Relaxed surfaces of TiTe5 (Cmcm)

Miller indices refer to the conventional cell with roughly a = 3.9 Å, b = 15.4 Å, c = 13.7 Å. A slab's termination, or an adsorbate's site, needn't be the most stable one. Unless it was free, the lattice is the bulk crystal's, which may come from another functional.

A (010) slab (20 Te and 4 Ti atoms), relaxed in r2SCAN+rVV10:
24
Lattice="3.9035 0 0 0 13.619 0 0 0 26.9497" pbc="T T F"
Te 0 8.861 7.343
Te 0 11.568 7.343
Te 1.952 3.405 8.652
Ti 1.952 10.214 8.947
Te 0 0.935 9.287
Te 0 5.875 9.287
Te 1.952 7.736 10.441
Te 1.952 12.692 10.441
Ti 0 3.405 10.783
Te 0 10.214 11.074
Te 1.952 2.048 12.385
Te 1.952 4.761 12.385
Te 1.952 8.858 14.564
Te 1.952 11.57 14.564
Te 0 3.405 15.876
Ti 0 10.214 16.166
Te 1.952 0.927 16.508
Te 1.952 5.883 16.508
Te 0 7.744 17.663
Te 0 12.684 17.663
Ti 1.952 3.405 18.003
Te 1.952 10.214 18.298
Te 0 2.051 19.607
Te 0 4.758 19.607

A (010) slab with Te4 beyond the crystal's formula (24 Te and 4 Ti atoms), relaxed in r2SCAN+rVV10:
28
Lattice="3.9035 0 0 0 13.619 0 0 0 31.5401" pbc="T T F"
Te 0 3.405 7.453
Te 1.952 0.941 8.112
Te 1.952 5.869 8.112
Te 0 7.634 9.184
Te 0 12.795 9.184
Ti 1.952 3.405 9.637
Te 0 2.027 11.17
Te 0 4.783 11.17
Te 0 8.857 13.204
Te 0 11.571 13.204
Te 1.952 3.405 14.604
Ti 1.952 10.214 14.812
Te 0 0.936 15.212
Te 0 5.874 15.212
Te 1.952 7.745 16.328
Te 1.952 12.683 16.328
Ti 0 3.405 16.728
Te 0 10.214 16.936
Te 1.952 2.048 18.336
Te 1.952 4.762 18.336
Te 1.952 8.836 20.37
Te 1.952 11.592 20.37
Ti 0 10.214 21.903
Te 1.952 0.824 22.356
Te 1.952 5.985 22.356
Te 0 7.75 23.428
Te 0 12.678 23.428
Te 1.952 10.214 24.087

A (010) slab with Te3Ti beyond the crystal's formula (58 Te and 12 Ti atoms), relaxed in r2SCAN+rVV10:
70
Lattice="7.807 0 0 0 13.619 0 0 0 34.1605" pbc="T T F"
Te 3.904 8.784 7.382
Te 0 10.144 7.353
Te 3.904 11.493 7.378
Te 1.953 3.335 8.588
Te 5.854 3.337 8.587
Ti 2.065 10.141 9.061
Ti 5.742 10.141 9.061
Te 0 0.876 9.152
Te 0 5.794 9.162
Te 3.904 0.856 9.256
Te 3.904 5.812 9.266
Te 1.915 7.646 10.399
Te 5.893 7.646 10.4
Te 1.915 12.642 10.389
Te 5.893 12.642 10.389
Ti 0 3.332 10.705
Ti 3.904 3.331 10.738
Te 0 10.145 11.123
Te 3.904 10.149 11.212
Te 1.944 1.975 12.328
Te 5.863 1.975 12.327
Te 1.945 4.685 12.329
Te 5.863 4.684 12.33
Te 1.95 8.857 14.574
Te 5.857 8.857 14.574
Te 1.95 11.569 14.571
Te 5.857 11.569 14.571
Te 0 3.404 15.856
Te 3.904 3.404 15.855
Ti 0 10.214 16.176
Ti 3.904 10.214 16.173
Te 1.952 0.927 16.497
Te 5.855 0.928 16.499
Te 1.952 5.882 16.496
Te 5.855 5.882 16.498
Te 0 7.737 17.664
Te 3.903 7.737 17.663
Te 0 12.692 17.663
Te 3.904 12.691 17.662
Ti 1.952 3.405 17.984
Ti 5.855 3.405 17.987
Te 1.952 10.215 18.304
Te 5.855 10.215 18.305
Te 0.001 2.05 19.59
Te 3.902 2.05 19.59
Te 0.002 4.762 19.586
Te 3.902 4.762 19.586
Te 0.007 8.934 21.831
Te 3.896 8.935 21.83
Te 0.007 11.644 21.833
Te 3.896 11.644 21.834
Te 5.855 3.47 22.948
Te 1.951 3.474 23.037
Ti 5.855 10.288 23.423
Ti 1.952 10.287 23.455
Te 0.037 0.977 23.772
Te 3.866 0.977 23.772
Te 0.037 5.973 23.761
Te 3.866 5.973 23.761
Te 5.855 7.807 24.895
Te 5.855 12.763 24.904
Te 1.952 7.825 24.998
Te 1.951 12.743 25.008
Ti 4.016 3.478 25.099
Ti 7.693 3.478 25.099
Te 3.904 10.282 25.573
Te 7.806 10.284 25.573
Te 5.855 2.126 26.783
Te 1.951 3.475 26.808
Te 5.855 4.835 26.778
